Relaxed surfaces of SrIrO3 (C2/c)

Miller indices refer to the conventional cell with roughly a = 5.6 Å, b = 9.6 Å, c = 14.3 Å, beta = 92.9°. A slab's termination, or an adsorbate's site, needn't be the most stable one. Unless it was free, the lattice is the bulk crystal's, which may come from another functional.

A (111) slab (18 Ir, 54 O and 18 Sr atoms, net moment 15.3 μB), relaxed in r2SCAN with the first 33 atoms held:
90
Lattice="5.5463 0 0 2.2809 15.247 0 0 0 28.412" pbc="T T F"
O 5.785 1.823 11.7
O 2.534 8.407 12.206
Sr 5.288 9.242 12.227
Ir 0 0 12.455
Sr 2.539 6.005 12.682
O 5.293 6.84 12.703
O 2.042 13.424 13.21
Sr 5.072 13.332 13.436
O 6.759 10.789 13.536
O 1.641 0.243 13.585
Sr 5.375 3.356 13.617
O 3.768 10.985 13.602
O 2.608 3.114 13.666
O 4.495 0.866 13.898
Ir 2.554 9.37 13.981
O 1.098 5.249 14.617
O 3.923 5.346 14.608
Ir 5.333 6.74 14.708
Ir 2.353 12.037 14.659
Ir 2.767 1.443 14.757
O 6.743 8.133 14.808
O 4.022 8.23 14.799
Ir 2.566 4.109 15.434
O 6.171 12.613 15.517
O 2.512 10.365 15.75
O 1.352 2.494 15.813
Sr 5.291 10.123 15.799
O 3.478 13.236 15.831
O 3.907 2.691 15.879
Sr 0.048 0.147 15.98
O 3.078 0.055 16.206
O 5.373 6.64 16.712
Sr 2.58 7.475 16.734
O 5.403 10.29 7.695
Sr 2.414 10.671 7.924
O 2.531 8.239 8.225
Sr 5.104 7.991 8.385
O 4.823 14.991 8.6
Ir 2.745 1.588 8.655
O 4.484 2.152 8.723
O 1.344 2.774 8.652
Sr 7.685 14.857 9.025
O 5.255 4.913 9.115
O 3.801 12.397 9.078
O 6.498 12.679 9.105
Sr 2.398 5.071 9.176
Ir 5.279 11.097 9.472
Ir 5.529 3.165 10.113
O 6.514 7.125 10.117
O 4.141 9.559 10.122
O 6.914 10.073 10.122
Ir 5.016 13.675 10.117
Ir 2.484 8.403 10.212
O 3.64 6.79 10.267
Ir 5.248 5.807 10.934
O 3.331 14.357 11
O 6.227 14.971 11.181
O 4.116 4.134 11.31
O 1.138 4.442 11.272
Sr 2.459 11.889 11.346
O 5.177 12.033 11.307
Sr 2.755 1.842 11.635
Ir 5.136 13.488 16.954
Sr 5.366 4.283 17.064
O 2.882 5.073 17.156
O 5.04 11.639 17.744
Sr 2.506 11.708 18.01
O 5.563 1.312 18.084
O 3.999 9.022 18.078
O 6.628 9.006 18.079
O 6.779 13.785 18.086
Sr 2.645 1.565 18.215
O 4.075 14.282 18.493
Ir 5.296 7.536 18.592
O 1.253 3.574 18.876
Ir 2.538 5.071 19.124
Ir 5.271 10.203 19.145
O 1.148 6.364 19.284
Ir 2.325 14.973 19.347
O 3.723 6.622 19.359
O 3.994 3.834 19.517
Ir 5.322 2.497 19.656
O 6.653 11.084 20.032
O 4.153 0.851 20.091
O 3.853 11.033 20.089
Sr 2.522 8.802 20.213
O 1.072 1.124 20.252
O 5.325 8.609 20.295
Sr 5.251 13.194 20.341
O 2.393 13.658 20.616

A (113) slab (24 Ir, 72 O and 24 Sr atoms, net moment 21.2 μB), relaxed in r2SCAN with the first 41 atoms held:
120
Lattice="5.5463 0 0 2.1498 20.8328 0 0 0 28.5647" pbc="T T F"
Ir 2.505 14.478 12.021
Sr 2.277 19.488 12.124
O 2.337 8.66 12.512
O 5.031 20.232 12.505
Ir 2.576 10.629 12.62
Sr 5.332 12.78 12.563
O 0.122 1.027 12.735
Sr 5.367 8.479 12.676
O 2.815 12.599 12.727
Sr 2.876 1.771 13.115
Ir 2.648 6.781 13.218
Sr 5.587 4.563 13.418
O 6.636 14.969 13.429
O 2.807 4.803 13.478
O 6.382 17.97 13.542
O 3.645 15.117 13.573
O 3.661 18.061 13.576
O 4.218 10.36 13.744
Ir 2.303 16.588 13.786
O 0.92 6.93 14.241
O 1.525 10.786 14.296
Ir 5.071 19.274 14.269
Ir 0.142 1.127 14.752
O 3.774 7.356 14.794
O 4.347 2.599 14.964
O 6.48 20.487 14.962
O 3.76 20.579 14.996
O 1.356 2.747 15.109
O 5.184 12.913 15.059
Sr 2.405 13.152 15.119
Ir 5.343 10.934 15.319
Sr 5.116 15.945 15.422
O 5.176 5.116 15.81
O 2.323 16.689 15.803
Ir 5.415 7.086 15.918
Sr 2.624 9.237 15.861
Sr 2.66 4.936 15.974
O 5.654 9.056 16.025
O 5.11 18.317 16.033
Sr 2.318 19.06 16.413
Ir 5.487 3.238 16.516
O 1.238 7.782 6.823
O 7.002 17.634 7.732
Ir 5.711 8.092 8.1
O 4.396 6.836 8.223
O 3.623 13.928 8.357
O 4.362 9.525 8.479
Sr 2.519 19.721 8.454
O 5.207 19.917 8.462
O 1.304 9.73 8.717
Ir 5.472 17.899 8.813
Sr 2.606 2.45 9.125
Sr 2.559 11.831 9.122
O 5.156 16.04 9.13
O 5.575 2.76 9.175
O 5.395 12.102 9.164
Sr 2.534 15.959 9.19
Ir 5.169 13.944 9.418
O 2.77 4.821 9.548
Sr 5.472 5.197 9.783
Ir 5.417 10.263 9.946
Sr 2.82 7.999 9.961
O 3.913 18.445 10.147
O 1.114 0.424 10.203
O 5.487 8.287 10.201
O 6.44 18.816 10.271
O 6.928 13.905 10.427
Ir 5.004 20.16 10.471
O 3.86 1.041 10.561
Ir 5.558 1.945 10.937
O 3.64 10.569 10.937
O 4.271 14.549 11.064
O 1.676 3.016 11.427
Ir 2.821 4.703 11.463
O 6.481 10.875 11.544
O 4.469 3.511 11.581
O 1.435 6.112 11.685
O 2.311 16.458 11.742
O 4.029 6.311 11.787
Sr 5.082 16.775 11.812
Sr 2.902 0.947 16.726
O 3.941 11.434 16.711
O 0.133 1.26 16.796
O 6.487 11.615 16.893
O 3.454 14.267 16.927
O 1.537 6.894 16.994
Ir 5.105 13.067 17.096
O 6.269 14.761 17.196
O 3.735 3.151 17.499
O 4.39 7.1 17.633
Ir 2.392 15.807 17.613
O 4.074 16.73 17.986
O 1.08 3.784 18.083
Ir 5.11 18.436 18.065
O 6.855 17.347 18.338
O 3.673 19.777 18.274
O 2.629 9.466 18.385
Sr 5.294 9.46 18.412
O 6.206 20.14 18.398
Ir 2.605 7.462 18.621
Sr 2.432 12.563 18.652
Ir 2.801 3.808 19.112
O 5.015 13.138 19.154
Sr 5.434 1.809 19.357
O 2.52 5.642 19.373
O 2.367 15.002 19.373
O 2.846 1.711 19.47
Sr 5.386 15.499 19.492
Sr 5.375 6.046 19.634
Ir 4.649 20.694 19.732
O 1.193 8.111 19.886
O 3.753 8.077 20.099
O 4.906 18.659 20.077
Sr 2.053 18.893 20.088
O 4.346 3.867 20.175
Ir 2.512 9.651 20.382
Ir 5.217 11.748 20.416
O 0.961 0.129 20.809
O 1.372 11.211 20.792
O 3.766 10.929 21.12

A (134) slab (30 Ir, 90 O and 30 Sr atoms, net moment 28.7 μB), relaxed in r2SCAN with the first 52 atoms held:
150
Lattice="9.682 0 0 -0.8835 18.2733 0 0 0 26.1531" pbc="T T F"
O 5.125 5.094 11.137
O -0.543 11.676 11.1
O 1.753 7.473 11.336
O 3.301 14.905 11.41
Ir 1.524 3.553 11.689
Ir 7.512 12.662 11.723
Sr 6.308 8.092 11.819
Sr 2.636 17.226 11.823
O 7.329 1.519 12.03
O 2.474 1.817 11.991
O 2.104 10.408 12.008
O 6.931 10.705 11.969
O 5.652 13.434 11.982
O 7.725 17.064 12.018
Sr 7.951 4.132 12.181
Sr 1.058 13.272 12.176
Ir 3.054 8.671 12.311
Ir 5.865 17.836 12.276
O 0.394 15.593 12.59
O 2.825 4.752 12.663
O 5.121 0.548 12.899
O 9.135 7.13 12.862
Sr 0.145 0.712 13.026
O 4.251 7.165 12.958
Ir 4.728 5.239 13.077
Sr -0.371 9.766 13.128
O 3.273 12.669 13.064
Ir 4.287 14.376 13.077
O 5.3 16.082 13.089
O 5.206 3.314 13.195
O 0.322 3.348 13.291
O 4.336 9.93 13.254
O 6.631 5.727 13.49
O 8.179 13.158 13.563
Ir 6.403 1.807 13.843
Ir 2.708 10.915 13.877
Sr 1.505 6.346 13.972
Sr 7.515 15.479 13.977
O 7.353 0.071 14.145
O 2.128 8.959 14.123
O 0.848 11.688 14.136
O 6.982 8.661 14.162
O 2.921 15.317 14.171
O 1.642 18.046 14.184
Sr 3.148 2.386 14.335
Sr 5.937 11.526 14.33
Ir 1.061 16.09 14.43
Ir 7.933 6.925 14.464
O 5.272 13.847 14.744
O 7.704 3.005 14.817
O 4.332 5.384 15.016
O -0.566 17.075 15.053
O 7.252 2.468 6.372
Ir 6.701 2.901 7.94
O 7.44 4.862 7.857
O 2.044 13.764 7.851
O 3.813 10.318 8.14
Sr 7.961 7.695 8.216
Sr 0.686 17.111 8.238
Ir 3.185 11.986 8.327
O 0.652 1.195 8.416
O 3.062 7.749 8.367
O 9.012 10.314 8.544
O 3.25 0.743 8.745
O 6.071 1.244 8.739
O 5.182 3.932 8.7
O 5.541 6.82 8.733
Sr -0.113 3.9 8.817
Sr -0.172 12.8 8.833
Ir 4.678 8.487 8.869
O 0.364 6.844 9.05
O 4.237 13.562 8.989
Ir 3.958 18.077 9.146
O 2.87 16.463 9.211
O 8.122 16.507 9.243
O 6.468 9.263 9.343
Ir 6.398 5.222 9.528
Sr 1.474 9.311 9.522
Ir 2.598 14.503 9.564
Sr 8.258 0.573 9.73
O 2.325 3.353 9.824
O 6.964 12.173 9.842
O 0.643 15 9.827
O 7.205 3.443 9.935
Sr 3.016 5.817 9.899
Ir 1.757 1.412 9.986
O 2.18 12.591 9.969
Sr 5.923 15.014 9.971
Ir 7.877 10.418 10.137
O 5.314 17.344 10.344
O 7.648 6.53 10.478
O 4.012 9.182 10.597
O 0.474 17.805 10.691
Sr 4.799 2.562 10.822
O 9.02 8.886 10.83
O 0.183 2.28 10.861
Ir -0.155 6.939 10.925
Ir -0.621 16.081 10.913
O 0.285 5.011 11.008
Sr 4.444 11.568 11.01
O 8.014 14.435 10.987
O 9.172 5.467 15.145
Sr 4.129 17.184 15.143
Ir -0.071 3.539 15.229
Ir -0.488 12.671 15.24
O 0.559 14.316 15.166
O 0.437 1.592 15.323
Sr 4.657 7.916 15.331
O 9.274 8.199 15.293
O 8.099 10.947 15.462
O 5.445 1.297 15.556
O 1.808 3.948 15.675
O 3.259 11.407 15.809
Ir 1.58 0.06 16.017
O 2.252 7.035 16.218
Ir 7.7 9.066 16.167
Sr 2.65 13.737 16.182
O 6.393 16.161 16.184
Sr 6.441 4.661 16.254
O 7.131 7.125 16.33
O 7.93 13.752 16.326
O 1.609 16.579 16.311
Sr 1.198 9.905 16.424
Sr 7.983 1.167 16.631
Ir 3.058 5.256 16.625
Ir 5.975 14.249 16.589
O 2.988 1.215 16.81
O 0.451 12.244 16.91
O 5.703 12.288 16.942
Ir 4.615 10.674 17.008
O 9.092 3.634 17.103
O 4.336 15.19 17.165
Ir 4.779 1.991 17.284
Sr -0.113 6.579 17.336
Sr 8.745 15.952 17.32
O 3.915 3.658 17.42
O 3.386 9.234 17.414
O 6.207 9.736 17.408
O 4.275 6.546 17.453
O 0.445 0.164 17.609
O 8.804 9.283 17.737
O 6.395 2.729 17.787
Ir 5.388 16.766 17.826
Sr 1.495 2.784 17.937
Sr 7.887 11.64 17.915
O 5.644 0.16 18.013
Ir 2.756 7.577 18.213
O 2.016 5.617 18.296
O 6.529 14.987 18.302
O 2.204 8.01 19.781

A (113) slab (24 Ir, 72 O and 24 Sr atoms, net moment 19 μB), relaxed in r2SCAN with the first 49 atoms held:
120
Lattice="5.5463 0 0 2.1498 20.8328 0 0 0 29.2918" pbc="T T F"
Ir 2.505 14.478 12.021
Sr 2.277 19.488 12.124
O 2.337 8.66 12.512
O 5.031 20.232 12.505
Ir 2.576 10.629 12.62
Sr 5.332 12.78 12.563
O 0.122 1.027 12.735
Sr 5.367 8.479 12.676
O 2.815 12.599 12.727
Sr 2.876 1.771 13.115
Ir 2.648 6.781 13.218
Sr 5.587 4.563 13.418
O 6.636 14.969 13.429
O 2.807 4.803 13.478
O 6.382 17.97 13.542
O 3.645 15.117 13.573
O 3.661 18.061 13.576
O 4.218 10.36 13.744
Ir 2.303 16.588 13.786
O 0.92 6.93 14.241
O 1.525 10.786 14.296
Ir 5.071 19.274 14.269
Ir 0.142 1.127 14.752
O 3.774 7.356 14.794
O 4.347 2.599 14.964
O 6.48 20.487 14.962
O 3.76 20.579 14.996
O 1.356 2.747 15.109
O 5.184 12.913 15.059
Sr 2.405 13.152 15.119
Ir 5.343 10.934 15.319
Sr 5.116 15.945 15.422
O 5.176 5.116 15.81
O 2.323 16.689 15.803
Ir 5.415 7.086 15.918
Sr 2.624 9.237 15.861
Sr 2.66 4.936 15.974
O 5.654 9.056 16.025
O 5.11 18.317 16.033
Sr 2.318 19.06 16.413
Ir 5.487 3.238 16.516
Sr 2.879 1.02 16.716
O 3.928 11.425 16.727
O 5.646 1.259 16.776
O 3.674 14.427 16.84
O 6.484 11.574 16.871
O 6.5 14.518 16.874
O 1.51 6.816 17.042
Ir 5.142 13.045 17.084
O 7.037 17.611 7.761
O 3.654 13.837 8.34
Sr 2.545 19.7 8.47
O 5.223 19.863 8.459
Ir 5.494 17.855 8.842
O 1.552 9.74 8.954
O 5.13 15.995 9.057
Sr 2.678 2.582 9.16
O 5.626 2.83 9.161
O 5.432 11.994 9.196
Sr 2.56 15.908 9.154
Sr 2.57 11.915 9.435
Ir 5.185 13.865 9.412
O 2.904 5.043 9.459
Sr 5.488 5.22 9.886
O 5.201 8.2 9.986
Ir 5.568 10.046 10.005
Sr 2.701 7.925 10.139
O 1.148 0.442 10.191
O 3.94 18.442 10.174
O 6.462 18.815 10.27
O 6.93 13.97 10.421
O 3.903 1.04 10.498
Ir 5.028 20.164 10.46
Ir 5.593 1.959 10.918
O 3.805 10.391 10.995
O 4.279 14.513 11.055
O 1.699 3.045 11.4
Ir 2.853 4.733 11.445
O 6.574 11.06 11.388
O 4.498 3.523 11.56
O 1.451 6.162 11.654
O 2.309 16.45 11.733
O 4.06 6.323 11.826
Sr 5.086 16.754 11.819
O 3.72 3.206 17.459
O 4.379 7.088 17.646
Ir 2.386 15.756 17.581
O 1.051 3.85 18.098
Ir 5.137 18.463 18.06
O 3.857 19.94 18.18
O 2.57 9.344 18.259
O 3.77 17.008 18.256
O 6.655 17.156 18.28
Sr 5.204 9.567 18.482
O 6.331 20.094 18.472
Ir 2.573 7.393 18.639
Sr 2.432 12.492 18.585
O 2.498 1.654 19.099
Ir 2.769 3.734 19.122
O 5.56 13.131 19.083
Sr 5.435 1.535 19.292
O 2.838 14.812 19.363
O 2.583 5.593 19.459
Sr 5.384 5.89 19.524
Sr 5.223 15.56 19.57
Ir 4.694 20.626 19.825
O 1.126 8.059 19.889
O 3.79 11.053 19.946
O 4.316 3.623 20.146
O 3.65 8.194 20.067
Sr 2.2 18.446 20.137
O 4.929 18.629 20.071
Ir 2.322 9.705 20.198
O 6.542 10.914 20.742
Ir 5.084 12.258 20.835
O 3.27 20.821 20.962
O 7.104 16.256 21.116
Ir 2.155 14.497 21.172
O 3.683 13.415 21.473
O 6.343 13.468 21.751

A (100) slab (24 Ir, 72 O and 24 Sr atoms, net moment 23.7 μB), relaxed in r2SCAN:
120
Lattice="9.5686 0 0 0 14.219 0 0 0 26.3904" pbc="T T F"
O 0.849 1.54 7.934
O 7.166 3.539 7.883
O 8.72 8.65 7.934
O 2.402 10.649 7.883
O 5.547 0.971 7.974
O 4.021 8.08 7.974
O 7.721 6.338 8.566
O 1.848 13.448 8.566
Sr 3.236 1.472 8.874
Sr 6.333 8.582 8.874
Ir 6.427 5.025 9.012
Sr 3.097 6.057 9.044
Ir 3.141 12.135 9.012
Sr 6.471 13.167 9.044
Ir 0.228 0.206 9.086
Ir 6.367 2.219 9.091
Sr 9.351 3.386 9.068
O 4.885 3.606 9.088
Ir 9.34 7.316 9.086
Ir 3.202 9.329 9.091
Sr 0.217 10.495 9.068
O 4.683 10.716 9.088
O 8.013 1.077 9.465
O 1.555 8.187 9.465
O 0.692 5.548 9.849
O 8.877 12.658 9.849
O 5.518 6.473 10.017
O 4.05 13.583 10.017
O 7.033 3.68 10.339
O 2.536 10.789 10.339
O 2.143 3.183 10.381
O 7.426 10.293 10.381
O 5.681 1.37 10.807
O 3.888 8.479 10.807
O 0.595 0.413 11.001
O 8.974 7.523 11.001
O 3.27 5.675 11.379
O 6.299 12.785 11.379
Ir 1.475 4.714 11.578
Ir 8.094 11.824 11.578
Sr 4.628 3.421 11.743
Sr 4.941 10.53 11.743
O 9.549 3.302 11.759
Sr 7.999 5.43 11.809
Ir 4.763 6.98 11.798
O 0.02 10.412 11.759
Sr 1.569 12.54 11.809
Ir 4.805 14.09 11.798
Ir 1.509 1.946 11.883
Ir 8.059 9.055 11.883
Sr 7.884 1.201 12
Sr 1.685 8.31 12
O 3.332 1.122 12.167
O 6.236 8.231 12.167
O 5.675 5.453 12.711
O 3.894 12.563 12.711
O 0.976 6.143 12.916
O 8.593 13.252 12.916
O 2.248 3.496 12.981
O 7.321 10.605 12.981
O 7.032 3.115 13.409
O 2.536 10.224 13.409
O 5.76 0.467 13.475
O 3.809 7.577 13.475
O 0.89 1.157 13.68
O 8.678 8.266 13.68
O 8.117 5.488 14.223
O 1.452 12.598 14.223
Sr 3.099 5.41 14.39
Sr 6.469 12.519 14.39
Ir 6.294 4.665 14.507
Ir 3.275 11.774 14.507
Sr 3.215 1.18 14.581
Sr 9.412 3.189 14.647
O 4.764 3.308 14.632
Ir 0.021 6.74 14.592
Sr 6.353 8.289 14.581
Sr 0.157 10.299 14.647
O 4.804 10.418 14.632
Ir 9.547 13.849 14.592
Ir 6.259 1.896 14.812
Ir 3.309 9.005 14.812
O 8.054 0.935 15.011
O 1.514 8.045 15.011
O 5.379 6.197 15.389
O 4.189 13.307 15.389
O 0.897 5.241 15.584
O 8.672 12.35 15.584
O 6.927 3.427 16.009
O 2.642 10.537 16.009
O 2.248 2.931 16.051
O 7.32 10.04 16.051
O 0.734 0.137 16.373
O 8.835 7.246 16.373
O 5.476 1.062 16.542
O 4.093 8.171 16.542
O 3.229 5.533 16.925
O 6.34 12.643 16.925
Sr 7.882 0.553 17.347
O 0.101 3.004 17.302
Sr 4.567 3.225 17.322
Ir 1.583 4.391 17.299
Ir 5.012 6.404 17.305
Sr 1.687 7.663 17.347
O 9.468 10.114 17.302
Sr 5.002 10.334 17.322
Ir 7.986 11.5 17.299
Ir 4.556 13.514 17.305
Ir 1.643 1.585 17.379
Ir 7.926 8.695 17.379
Sr 8.02 5.138 17.517
Sr 1.548 12.248 17.517
O 2.936 0.272 17.825
O 6.632 7.382 17.825
O 0.763 5.64 18.416
O 8.806 12.749 18.416
O 2.382 3.071 18.507
O 5.633 5.07 18.456
O 7.187 10.181 18.507
O 3.935 12.18 18.456

A (021) slab (18 Ir, 54 O and 18 Sr atoms, net moment 17.5 μB), relaxed in r2SCAN with the first 32 atoms held:
90
Lattice="5.6115 0 0 1.9624 14.9786 0 0 0 28.6973" pbc="T T F"
Sr 2.809 0.841 11.93
Ir 5.19 6.725 12.234
Sr 1.959 12.609 12.537
O 4.414 12.642 12.723
O 4.835 5.006 13.159
Sr 2.381 4.867 13.287
O 1.24 7.034 13.317
Sr 4.979 10.112 13.296
O 4.117 2.359 13.431
O 2.173 10.073 13.41
O 4.13 7.785 13.539
O 1.073 2.751 13.563
Ir 5.6 1.042 13.711
O 6.43 14.352 13.825
O 1.746 0.105 14.103
Ir 2.372 8.293 14.418
Ir 4.768 13.45 14.501
Ir 5.202 3.629 14.583
O 5.828 11.817 14.898
O 3.107 12.548 15.176
Ir 1.974 10.88 15.29
O 6.501 9.172 15.438
O 3.444 4.137 15.462
O 5.401 1.849 15.591
O 3.457 9.564 15.57
Sr 2.595 1.81 15.705
O 0.723 4.888 15.684
Sr 5.193 7.055 15.714
O 2.739 6.917 15.842
O 5.123 14.259 16.278
Sr 1.965 14.292 16.464
Ir 2.384 5.197 16.767
O 1.842 13.93 8.16
Sr 5.004 14.143 8.22
O 6.634 9.399 8.337
Ir 2.442 8.231 8.409
O 4.195 8.765 8.381
O 2.176 6.402 8.542
O 4.946 11.695 8.835
Sr 5.174 6.217 8.871
Sr 2.171 11.642 8.971
O 1.33 3.778 9.071
O 3.911 4.168 9.133
O 1.665 0.882 9.211
O 4.376 1.346 9.189
Ir 2.8 2.457 9.304
Ir 5.227 9.831 9.734
Ir 1.978 14.925 9.857
Ir 2.414 5.103 10.068
O 3.034 13.381 10.499
O 5.89 14.089 10.569
Ir 4.796 12.383 10.767
O 6.265 5.647 10.943
O 3.746 10.633 10.895
O 3.62 6.454 11.007
O 6.31 11.073 10.977
Sr 5.401 3.285 11.102
O 2.639 3.386 11.112
O 5.576 8.4 11.171
Sr 2.391 8.571 11.387
O 0.259 0.862 11.681
Sr 4.798 11.143 17.019
O 1.715 11.075 17.311
O 2.056 3.464 17.788
O 4.018 5.548 17.864
O 4.973 8.521 17.901
Sr 2.197 8.628 17.926
O 1.252 0.795 17.996
Sr 5.205 3.421 18.047
O 3.9 1.21 18.06
O 1.346 6.301 18.083
Ir 4.745 14.499 18.238
O 3.626 12.813 18.417
O 6.503 13.521 18.494
Ir 5.208 6.775 18.987
Ir 1.93 11.974 19.141
Ir 2.393 2.043 19.166
Ir 4.75 9.445 19.686
O 3.175 10.555 19.828
O 5.875 11.046 19.761
O 3.694 7.686 19.86
O 6.22 8.136 19.966
Sr 5.337 0.393 20.069
O 0.857 2.586 20.093
O 3.601 3.092 20.099
Sr 2.475 5.321 20.081
O 5.465 5.364 20.14
O 2.621 0.259 20.16
Sr 4.51 12.744 20.754
O 2.063 12.98 20.82

A (010) slab (18 Ir, 54 O and 18 Sr atoms, net moment 17.5 μB), relaxed in r2SCAN with the first 36 atoms held:
90
Lattice="5.6115 0 0 -0.8434 14.194 0 0 0 29.9038" pbc="T T F"
O -0.211 3.548 12.515
Sr 2.173 10.645 12.484
Ir 2.806 0 12.56
Sr 2.595 3.548 12.635
Ir 2.384 7.097 12.56
O -0.633 10.645 12.605
O 4.046 7.736 13.488
O 1.324 8.518 13.458
O 3.022 12.773 13.458
O 0.301 13.555 13.488
O 3.16 1.334 13.986
O 2.03 5.763 13.986
Ir -0.434 9.281 14.129
Ir 4.78 12.01 14.129
Sr 0.003 1.424 14.151
Sr 5.187 5.673 14.151
O 3.695 10.439 14.814
O 0.651 10.852 14.814
O 1.311 3.342 15.089
O 3.879 3.755 15.089
Ir 2.794 2.184 15.775
Ir 2.396 4.913 15.775
Sr 2.387 8.521 15.752
Sr 1.959 12.77 15.752
O -0.067 8.431 15.918
O 4.414 12.86 15.918
O 1.661 0.639 16.416
O 4.552 1.421 16.446
O 0.638 5.676 16.446
O 3.528 6.458 16.416
Ir 0 0 17.344
O 2.595 3.548 17.299
Ir -0.422 7.097 17.344
Sr -0.633 10.645 17.269
Sr -0.211 3.548 17.419
O 2.173 10.645 17.389
O 2.157 10.678 7.804
Sr 4.766 11.008 7.896
O 3.873 8.508 7.983
O 1.402 7.835 8.174
Ir -0.356 7.372 8.411
O 0.488 12.836 8.659
O 3.271 13.145 8.735
O 4.94 5.684 9.111
Ir 2.418 9.234 9.189
Ir 1.984 11.923 9.333
O 0.263 1.157 9.428
Sr 2.871 1.029 9.454
Sr 2.334 5.749 9.57
O 0.891 10.325 10.014
O 3.512 10.756 10.054
O 4.06 3.272 10.302
O 1.113 3.748 10.271
Ir 0.005 2.204 10.923
Ir 5.185 4.856 10.938
Sr 4.797 12.936 10.857
O 2.748 8.245 10.965
O 1.681 12.88 11.069
Sr -0.45 8.585 11.157
O 0.74 6.432 11.548
O 4.465 0.705 11.659
O 1.744 1.452 11.658
O 3.46 5.642 11.693
O 1.237 7.802 18.245
O 4.128 8.549 18.246
O 0.233 12.739 18.211
O 3.124 13.529 18.355
Sr 2.778 1.488 18.747
O 4.908 5.783 18.834
O 0.364 1.148 18.938
Sr 2.413 5.839 19.047
Ir 2.389 9.301 18.981
Ir 1.958 11.952 18.965
O 0.833 10.369 19.602
O 3.497 10.845 19.632
O 4.119 3.228 19.889
O 1.128 3.659 19.85
Sr 4.719 12.846 20.333
Sr -0.356 8.126 20.45
O 2.647 8.254 20.476
Ir 5.212 4.826 20.571
Ir 0.034 2.137 20.715
O 1.712 12.781 20.793
O 3.716 5.739 21.245
O 0.887 6.048 21.169
Ir 2.872 0.275 21.492
O 4.63 0.738 21.73
O 1.489 1.411 21.921
Sr 2.382 3.911 22.007
O 5.384 3.581 22.1
